Relaxed structures: PbI2 on BiTeI

In the stack, the two sheets are strained by up to about 3% to share a cell.

The stack (Bi13I37Pb12Te13), relaxed in r2SCAN+rVV10:
75
Lattice="15.7588 0 0 7.8794 13.6475 0 0 0 25.3109" pbc="T T F"
Te 2.425 0.701 7.006
Te 13.938 1.752 7.006
Te 9.697 2.8 7.007
Te 5.455 3.849 7.007
Te 16.969 4.899 7.006
Te 12.726 5.951 7.007
Te 8.486 6.997 7.006
Te 20.001 8.045 7.006
Te 15.76 9.099 7.007
Te 11.518 10.15 7.006
Te 7.273 11.196 7.005
Te 18.79 12.247 7.006
Te 14.55 13.299 7.006
Bi 0.001 0.001 8.704
Bi 11.515 1.052 8.711
Bi 7.274 2.1 8.712
Bi 3.034 3.15 8.71
Bi 14.548 4.199 8.711
Bi 10.303 5.248 8.712
Bi 6.061 6.299 8.712
Bi 17.578 7.35 8.713
Bi 13.333 8.396 8.712
Bi 9.09 9.446 8.707
Bi 20.606 10.5 8.709
Bi 16.363 11.549 8.713
Bi 12.123 12.596 8.708
I 9.09 0.347 10.794
I 4.842 1.411 10.781
I 16.351 2.45 10.769
I 12.117 3.493 10.79
I 7.882 4.55 10.797
I 3.634 5.6 10.794
I 15.15 6.65 10.796
I 10.919 7.703 10.785
I 6.68 8.743 10.775
I 18.186 9.792 10.792
I 13.943 10.857 10.787
I 9.702 11.905 10.753
I 21.212 12.935 10.765
I 5.568 0.16 14.535
I 1.636 2.444 14.547
I 9.504 2.448 14.522
I 5.564 4.717 14.523
I 13.448 4.723 14.527
I 9.494 6.99 14.531
I 17.384 6.995 14.521
I 5.552 9.274 14.541
I 13.44 9.259 14.529
I 17.379 11.547 14.525
I 13.444 0.182 14.551
I 9.499 11.536 14.563
Pb 0.309 0.171 16.432
Pb 8.19 0.17 16.424
Pb 4.25 2.446 16.426
Pb 12.127 2.446 16.425
Pb 8.189 4.719 16.423
Pb 16.068 4.721 16.425
Pb 4.249 6.992 16.424
Pb 12.13 6.994 16.424
Pb 8.189 9.266 16.429
Pb 16.069 9.268 16.422
Pb 12.132 11.543 16.428
Pb 20.007 11.541 16.427
I 2.937 0.169 18.32
I 10.816 0.171 18.32
I 6.877 2.444 18.321
I 14.756 2.445 18.32
I 2.937 4.719 18.32
I 10.815 4.719 18.321
I 6.875 6.993 18.32
I 14.755 6.994 18.319
I 10.815 9.267 18.32
I 18.695 9.268 18.319
I 6.875 11.543 18.32
I 14.756 11.542 18.32
